Relaxed structures: amorphous Y56Si44 oxide

A learned potential made each cell by melting and quenching, and DFT then relaxed it at 0 K.

A cell of the glass, with its volume free (O62Si16Y20), relaxed in r2SCAN+rVV10:
98
Lattice="10.9637 0 0 0 10.9637 0 0 0 10.9637" pbc="T T T"
O 2.883 9.594 0.005
O 9.005 8.111 0.059
O 5.769 10.67 0.213
Si 7.27 0.294 0.259
O 7.037 1.935 0.344
O 1.181 3.392 0.646
O 4.26 3.559 0.653
Si 2.579 0.003 0.893
Si 10.582 3.562 0.919
O 9.879 5.028 0.871
O 0.941 0.027 1.027
O 7.015 5.643 1.199
Y 9.937 9.55 1.421
Y 5.069 1.85 1.615
Y 2.727 4.867 1.557
O 7.852 10.659 1.703
O 0.523 7.996 1.804
O 3.536 0.227 2.172
Y 8.179 3.94 2.308
O 4.437 6.101 2.311
O 10.216 3.026 2.41
Si 5.983 5.724 2.447
O 7.397 1.888 2.963
Si 8.164 0.462 3.134
Si 1.438 7.927 3.13
O 8.878 8.468 3.124
O 9.788 0.264 3.214
O 6.229 4.317 3.225
O 2.781 8.841 3.26
O 1.994 6.412 3.376
O 6.445 7.069 3.392
O 2.343 3.701 3.578
O 4.595 2.024 3.859
O 8.623 5.918 3.951
Si 7.959 7.436 3.953
Y 0.042 2.482 4.336
Y 4.195 7.36 4.255
Y 3.62 10.647 4.339
O 0.518 8.534 4.399
Si 3.25 2.693 4.47
O 7.619 10.843 4.543
O 8.792 3.464 4.659
O 2.215 1.472 4.821
O 10.876 4.873 4.755
O 5.013 9.158 4.998
Y 9.594 9.662 5.041
Si 9.315 4.949 5.083
Y 6.801 2.399 5.153
Y 1.913 5.311 5.422
O 7.926 8.085 5.436
O 10.386 0.816 5.801
O 3.574 3.548 5.827
O 4.293 5.923 5.902
O 2.119 10.067 5.926
O 2.237 7.419 5.96
Si 1.269 8.683 5.96
O 5.636 0.817 6.162
O 6.177 4.014 6.327
O 0.823 3.11 6.439
Y 6.559 9.596 6.433
Si 4.718 4.526 6.599
O 8.97 5.442 6.579
O 10.897 8.872 6.853
O 8.203 2.017 7.044
Y 1.532 0.94 7.056
Si 9.355 0.901 7.078
O 8.64 10.378 7.088
Si 5.084 0.898 7.686
O 3.565 1.422 7.715
O 1.553 5.31 7.682
Si 0.842 3.879 7.871
O 5.201 10.295 8.076
O 4.293 4.528 8.178
Si 9.161 5.265 8.178
O 10.269 1.151 8.39
O 10.286 4.103 8.449
O 5.835 1.871 8.769
O 7.146 8.439 8.764
O 2.927 8.469 8.764
O 1.645 2.868 8.855
O 9.558 6.649 8.913
Y 9.267 9.024 8.852
O 7.855 4.713 8.993
Y 3.219 6.332 8.98
O 1.562 10.802 8.964
Y 8.059 2.462 9.281
Y 3.854 2.8 9.525
Si 1.886 9.369 9.608
Y 5.023 9.093 9.814
O 5.118 6.95 9.989
O 0.436 8.736 9.966
Y 7.301 6.651 10.147
O 8.416 10.936 10.129
Y 0.634 1.47 10.252
O 2.023 6.002 10.747
O 9.762 2.595 10.845
O 2.994 1.248 10.884
Y 10.904 6.754 10.892

A cell of the glass, with its volume free (O62Si16Y20), relaxed in r2SCAN+rVV10:
98
Lattice="10.889 0 0 0 10.889 0 0 0 10.889" pbc="T T T"
O 7.782 1.026 0.074
O 10.188 3.858 0.177
O 7.616 4.049 0.233
O 2.988 2.355 0.268
Si 9.666 8.195 0.54
O 8.593 9.381 0.482
O 5.262 4.938 0.753
Si 3.52 0.975 0.926
Y 6.215 2.399 0.955
Y 2.853 4.577 1.128
O 3.28 6.88 1.094
O 2.409 10.705 1.115
O 9.04 6.88 1.257
O 0.135 8.71 1.314
O 0.665 5.693 1.43
O 6.187 9.898 1.363
Si 10.82 4.266 1.66
O 1.095 3.157 1.879
Y 7.214 5.734 1.976
O 4.387 1.385 2.205
Y 8.415 10.722 2.424
O 5.814 7.366 2.513
O 10.481 0.652 2.647
Si 5.838 9.005 2.635
O 6.422 3.899 2.837
O 6.974 1.468 2.888
O 9.87 4.223 2.966
Y 1.091 9.954 2.994
Y 10.593 6.943 3.125
O 3.157 5 3.21
Y 3.561 7.131 3.341
O 4.38 9.349 3.327
O 1.591 7.926 3.606
O 9.78 9.024 3.581
O 7.019 9.301 3.707
Y 0.428 2.197 3.796
Si 6.569 2.691 3.894
O 8.183 6.221 3.928
Y 4.239 0.462 4.298
O 2.043 0.653 4.324
O 5.118 2.49 4.647
O 8.809 0.279 4.786
O 7.676 2.937 5.03
Si 9.511 9.732 5.021
Y 3.814 4.257 5.058
O 10.854 5.924 5.126
Y 6.93 7.56 5.119
O 4.951 6.308 5.167
Y 8.942 4.703 5.252
O 1.892 3.227 5.515
O 10.262 2.857 5.839
O 0.046 9.946 5.754
O 6.077 0.047 5.975
O 8.595 8.802 6.002
O 2.464 6.19 6.252
O 3.645 10.191 6.341
Si 0.865 6.096 6.449
Y 7.892 1.231 6.548
Si 0.748 3.208 6.663
Y 1.629 0.056 6.882
O 7.891 6.02 6.857
O 5.578 8.392 6.857
Si 5.166 9.952 6.86
O 4.605 4.341 7.21
Y 4.358 6.574 7.262
O 0.585 4.692 7.365
O 0.26 7.139 7.517
O 6.689 2.619 7.609
O 1.026 2.087 7.786
Y 9.723 8.84 7.898
O 4.163 1.849 8.045
Si 5.241 3.086 7.999
O 0.511 9.971 8.352
Si 7.827 6.27 8.457
O 5.255 10.425 8.46
O 8.496 0.032 8.585
O 7.889 7.82 8.892
Si 4.155 0.597 9.08
O 6.418 5.724 9.069
O 2.623 0.181 9.172
O 9.035 2.588 9.222
O 9.014 5.301 9.195
Y 0.614 6.11 9.523
O 5.264 3.465 9.62
O 4.007 5.912 9.597
O 2.275 7.763 9.717
Si 8.98 1.004 9.835
Y 1.131 2.373 10.019
Si 5.328 5.028 10.048
O 10.337 7.957 9.96
Si 8.853 3.935 10.129
O 1.718 4.416 10.064
O 4.925 8.255 10.234
Y 6.685 9.543 10.185
Y 1.174 9.675 10.317
O 10.481 0.728 10.385
Si 3.651 7.336 10.489
O 4.75 0.691 10.62

A cell of the glass, with its volume free (O62Si16Y20), relaxed in r2SCAN+rVV10:
98
Lattice="10.9396 0 0 0 10.9396 0 0 0 10.9396" pbc="T T T"
Si 9.461 0.473 0.116
O 6.549 5.721 0.224
Si 7.11 7.239 0.183
O 2.099 8.273 0.206
O 3.441 1.626 0.308
O 5.82 8.23 0.343
O 0.121 0.775 0.389
O 1.188 3.449 0.493
Si 1.635 5.014 0.518
O 3.169 5.207 0.87
O 9.254 4.553 1.223
O 8.268 7.485 1.231
O 4.154 10.226 1.223
O 0.856 6.114 1.502
Si 1.481 7.657 1.522
O 8.96 10.824 1.548
Y 5.056 4.734 1.579
Si 3.593 0.715 1.679
O 6.964 3.328 1.793
O 0.106 8.422 1.922
Y 0.383 2.343 2.248
Y 7.208 0.965 2.298
Si 8.372 3.894 2.397
Y 4.944 8.401 2.411
O 4.818 1.469 2.494
Y 9.698 6.556 2.526
O 2.255 0.868 2.553
O 2.621 7.71 2.746
O 9.043 2.481 2.881
O 5.52 6.404 3.028
O 6.591 9.713 3
Y 10.289 10.016 3.187
O 0.9 4.046 3.309
O 8.224 5.028 3.539
O 4.88 3.804 3.73
O 0.021 1.014 3.999
Si 4.995 2.228 3.975
O 8.885 8.374 3.989
Si 2.543 8.432 4.233
O 3.824 9.45 4.2
Si 7.665 9.441 4.2
O 8.437 10.894 4.2
O 6.485 1.684 4.307
O 1.157 9.27 4.329
O 0.045 6.231 4.595
Y 6.339 5.206 4.702
Y 1.975 0.351 4.832
Si 0.694 4.708 4.77
Y 9.092 1.923 5.025
O 3.939 1.607 5.074
O 10.467 3.757 5.491
O 2.473 7.463 5.494
O 2.122 4.609 5.599
O 6.827 9.24 5.568
O 7.743 3.657 6.021
Y 5.264 10.753 6.057
O 5.768 6.55 6.273
Y 0.066 7.803 6.264
O 10.677 10.222 6.353
O 1.267 1.516 6.549
O 5.189 3.818 6.667
O 3.182 10.336 6.658
Y 2.984 3.029 6.847
Y 3.695 6.339 6.798
O 6.422 1.434 6.929
Si 6.577 3.058 7.023
Si 0.024 0.618 7.21
O 9.565 1.561 7.251
O 8.95 7.37 7.369
Y 6.795 8.026 7.417
Y 9.664 3.976 7.478
O 0.3 5.803 7.506
O 1.451 8.528 7.874
Si 2.861 9.325 7.889
O 4.128 8.243 8.024
O 2.862 4.93 8.161
O 6.217 9.998 8.156
O 7.376 3.109 8.465
O 0.764 3.458 8.493
Si 1.286 5.039 8.541
O 0.484 0.351 8.724
Y 7.621 0.737 8.751
O 3.631 2.174 8.835
Si 9.105 6.903 8.958
O 8.937 5.288 9.13
O 2.845 10.185 9.289
O 7.603 7.475 9.529
O 10.273 7.631 9.708
O 9.177 10.398 9.834
Y 1.559 1.851 9.858
Y 0.572 9.296 9.879
O 1.201 5.619 10.02
Y 4.825 9.702 10.006
O 5.707 0.851 10.106
Si 4.631 2.088 10.122
Y 7.651 3.943 10.497
O 5.371 3.41 10.596
O 8.521 1.784 10.719

A cell of the glass, with its volume free (O65Si16Y22), relaxed in r2SCAN+rVV10:
103
Lattice="10.9947 0 0 0 10.9947 0 0 0 10.9947" pbc="T T T"
O 1.269 6.435 0.043
O 2.011 1.801 0.268
Y 4.565 9.09 0.281
O 10.748 9.243 0.445
O 10.606 1.063 0.644
O 7.908 6.538 0.585
Si 6.802 0.727 0.813
O 2.517 9.59 0.798
O 6.275 4.582 0.938
O 3.493 7.01 0.975
O 8.11 10.766 0.998
Si 0.76 2.106 1.232
O 4.756 2.501 1.248
O 0.088 3.581 1.177
O 5.588 10.846 1.413
O 7.254 2.13 1.659
Y 1.36 7.974 1.661
Si 6.055 3.237 1.848
O 5.572 8.13 1.918
O 8.507 8.46 2.004
Si 8.297 6.853 2.163
Y 9.957 10.445 2.198
Y 4.939 6.055 2.336
O 9.725 6.114 2.458
O 1.304 1.602 2.691
Y 9.546 3.894 2.845
O 2.993 4.378 2.873
Y 6.758 9.567 2.901
Y 3.477 2.16 3.036
O 7.161 6.197 3.093
O 5.755 3.795 3.317
O 1.393 6.491 3.349
O 9.775 1.733 3.437
O 0.265 9.046 3.35
Si 1.854 5.014 3.817
O 8.542 10.574 3.986
O 0.446 4.18 4.056
O 4.948 0.816 4.195
O 2.666 9.614 4.345
Si 8.752 1.069 4.54
O 7.36 1.878 4.531
O 4.736 6.255 4.459
Y 10.391 6.649 4.708
Si 1.133 9.336 4.725
O 8.806 4.475 4.792
O 8.638 7.853 4.841
Y 0.674 1.81 4.869
O 6.223 9.028 4.929
O 2.718 2.422 4.979
Y 6.677 5.2 5.129
Si 5.984 1.44 5.268
O 2.44 5.275 5.397
O 0.483 10.645 5.472
Y 4.347 9.948 5.641
O 0.856 8.06 5.718
Si 3.791 6.171 5.751
Si 7.458 8.368 5.813
O 9.476 1.336 5.971
O 5.626 2.847 6.068
O 6.116 0.355 6.427
O 3.595 7.629 6.429
O 6.74 7.09 6.535
O 0.528 2.941 6.759
Y 3.368 3.171 6.839
Y 9.306 3.755 6.796
O 9.741 6.01 6.812
O 4.508 5.259 6.894
O 7.997 9.421 6.941
O 3.367 0.672 7.055
O 7.238 4.433 7.166
Y 10.014 10.362 7.255
Si 6.439 3.099 7.606
Y 1.866 7.786 7.81
O 4.619 9.56 7.918
O 7.711 2.146 8.022
Si 10.22 6.794 8.145
O 10.583 8.383 8.055
Si 0.651 2.464 8.307
Y 5.469 7.066 8.33
Si 3.451 10.668 8.319
Y 6.695 10.658 8.442
O 5.119 2.972 8.498
O 0.655 6.051 8.496
O 2.028 9.845 8.527
O 0.103 0.959 8.65
O 2.171 2.791 8.697
O 10.439 3.345 9.027
O 8.826 10.589 9.21
O 3.402 7.164 9.418
O 9.322 6.648 9.489
O 6.451 5.65 9.575
O 3.807 0.275 9.777
O 6.459 8.803 9.792
Y 8.993 1.699 9.942
Y 3.824 2.611 10.246
O 6.723 1.156 10.265
Y 10.683 5.056 10.443
Y 8.653 8.684 10.518
Y 1.271 10.713 10.485
O 3.299 4.696 10.558
Si 2.866 6.213 10.676
O 8.547 4.1 10.762
Si 7.34 5.191 10.795

A cell of the glass, with its volume free (O62Si16Y20), relaxed in r2SCAN+rVV10:
98
Lattice="10.9767 0 0 0 10.9767 0 0 0 10.9767" pbc="T T T"
O 4.087 7.133 0.238
O 0.97 0.012 0.313
O 8.217 3.362 0.446
O 5.16 4.361 0.484
O 1.994 8.561 0.511
Si 0.547 9.406 0.507
Si 5.979 0.04 0.622
Y 10.025 2.046 0.736
Si 3.785 3.637 0.927
O 10.877 4.413 0.92
O 4.479 10.511 1.09
O 2.496 4.613 1.308
Y 8.958 5.467 1.448
Y 2.7 0.858 1.531
Y 6.562 2.897 1.692
O 6.776 0.648 1.922
O 1.048 2.407 1.877
O 10.729 9.223 1.918
Si 1.101 4.043 1.973
Y 3.918 8.388 2.107
O 4.222 2.678 2.203
O 5.933 7.591 2.183
O 10.689 6.584 2.425
O 8.473 7.836 2.47
O 9.458 1.554 2.814
Si 10.066 8.026 2.786
O 2.448 10.066 3.014
O 7.95 4.553 3.216
Si 7.037 7.855 3.307
O 0.808 4.332 3.516
O 3.093 6.881 3.573
O 2.464 1.454 3.806
Y 7.829 0.631 3.893
O 6.908 9.435 3.886
O 6.598 2.63 4.011
Y 0.075 2.232 4.163
Si 2.083 10.914 4.341
O 10.293 8.18 4.359
O 4.439 8.913 4.38
Y 4.44 2.115 4.582
Si 7.7 3.747 4.617
O 7.002 6.988 4.638
Y 0.612 6.264 4.654
O 0.519 0.045 4.758
O 5.627 0.34 4.908
Si 3.438 7.681 4.926
Si 5.717 9.716 5.033
O 8.954 2.86 5.187
O 1.965 8.215 5.417
O 8.7 10.65 5.693
O 2.934 10.882 5.752
O 6.862 4.394 5.934
O 9.878 5.362 5.996
O 0.865 3.112 6.085
Y 10.73 9.375 6.071
O 3.546 3.13 6.204
O 2.014 5.468 6.16
O 4.161 7.117 6.266
O 6.007 9.154 6.5
Si 2.182 3.928 6.609
Y 6.47 6.942 6.738
O 0.106 7.391 6.988
Y 10.011 3.367 7.33
Si 9.937 6.295 7.334
Si 2.479 10.95 7.345
Si 8.527 10.926 7.271
Y 2.257 7.374 7.529
Si 6.596 3.986 7.551
O 1.427 9.75 7.643
O 9.365 1.294 7.676
O 8.578 7.05 7.742
O 5.8 2.625 7.886
O 1.739 1.27 7.961
O 9.472 9.772 7.959
O 3.921 0.144 8.083
O 7.143 0.077 8.07
O 8.038 3.74 8.238
O 2.347 3.973 8.248
O 5.856 5.265 8.215
O 10.513 5.286 8.493
Y 3.77 2.307 8.639
Y 5.446 9.707 8.685
O 6.391 7.82 8.9
Y 10.924 0.316 9.13
O 3.458 8.522 9.104
Y 7.644 1.864 9.427
O 10.853 2.628 9.575
O 1.92 6.551 9.662
Y 8.459 8.448 9.674
Y 0.989 4.487 9.874
Y 5.963 6.238 10.323
Si 2.847 7.678 10.346
O 10.601 8.982 10.253
O 9.129 0.622 10.408
O 5.835 1.439 10.699
O 6.658 9.875 10.663
O 3.126 2.64 10.783
O 8.028 6.608 10.866

A cell of the glass, with its volume free (O62Si16Y20), relaxed in r2SCAN+rVV10:
98
Lattice="11.025 0 0 0 11.025 0 0 0 11.025" pbc="T T T"
Si 6.134 0.785 0.183
Si 3.812 5.164 0.283
O 4.698 6.548 0.307
Y 0.475 5.51 0.361
O 4.684 3.953 0.833
Y 7.009 6.674 0.831
O 9.99 0.269 0.99
O 4.789 1.024 1.099
O 9.169 5.315 1.164
O 7.135 0.179 1.332
O 2.54 5.447 1.293
O 4.23 9.026 1.459
Y 10.323 8.453 1.589
O 1.947 2.12 1.803
Y 2.718 7.592 2.034
Y 0.976 0.17 2.131
O 8.422 3.102 2.124
O 1.247 9.117 2.23
Y 4.041 2.636 2.386
O 0.44 4.266 2.537
Si 8.543 4.665 2.507
O 0.311 6.716 2.56
O 8.277 7.9 2.573
Y 5.314 10.442 2.571
O 7.146 5.42 2.845
Y 8.66 1.056 2.943
Si 1.059 2.828 2.994
O 10.848 1.813 3.254
O 9.713 9.963 3.257
Si 0.078 5.478 3.581
O 3.968 0.747 3.729
Si 8.424 9.044 3.727
O 6.619 1.667 3.837
O 9.486 5.173 3.807
O 7.04 9.862 3.854
O 2.236 3.192 4.059
O 4.931 3.781 4.225
O 3.178 6.863 4.173
O 1.482 11.012 4.321
O 3.616 9.412 4.455
Si 6.123 2.868 4.825
Y 7.756 6.392 4.81
Si 3.033 10.969 4.788
O 0.814 5.372 5.006
Y 3.166 4.843 5.098
O 8.884 8.311 5.098
O 7.425 3.85 5.18
Si 2.891 8.117 5.205
O 8.862 0.375 5.39
Y 10.877 9.894 5.4
O 1.362 8.371 5.526
Y 6.703 0.092 5.749
O 5.718 2.094 6.181
O 6.092 6.675 6.176
O 3.278 0.272 6.329
O 9.806 3.126 6.41
Si 8.416 3.922 6.503
O 8.756 5.51 6.606
O 3.746 7.821 6.562
O 6.095 9.295 6.779
Si 5.32 7.897 6.947
O 0.273 0.051 7.145
Y 0.293 4.653 7.131
O 2.604 4.592 7.208
Y 9.429 1.097 7.444
O 7.323 0.504 7.786
O 7.594 3.555 7.839
Y 2.142 0.681 8.094
O 5.098 4.432 8.201
O 0.865 2.854 8.338
Y 6.933 5.786 8.294
Y 5.886 2.179 8.396
Si 3.542 4.061 8.475
O 5.499 7.601 8.542
O 3.595 2.416 8.598
O 8.632 7.581 8.554
O 0.315 8.173 8.683
O 10.633 5.668 8.943
Y 7.367 9.506 8.945
Si 10.075 7.202 9.173
O 2.554 9.72 9.236
O 9.501 2.314 9.335
O 9.303 10.556 9.412
Si 0.043 2.527 9.678
Si 1.373 8.756 9.795
O 3.042 4.818 9.859
O 0.566 0.986 10.031
O 5.675 10.808 9.972
O 7.318 5.244 10.28
Y 4.526 8.653 10.367
O 6.738 2.12 10.501
Si 10.402 10.927 10.497
Y 8.43 3.509 10.833
O 10.074 7.302 10.807
O 2.011 7.627 10.769
O 6.734 8.465 10.778
O 0.39 9.662 10.803
O 11.01 3.5 10.932
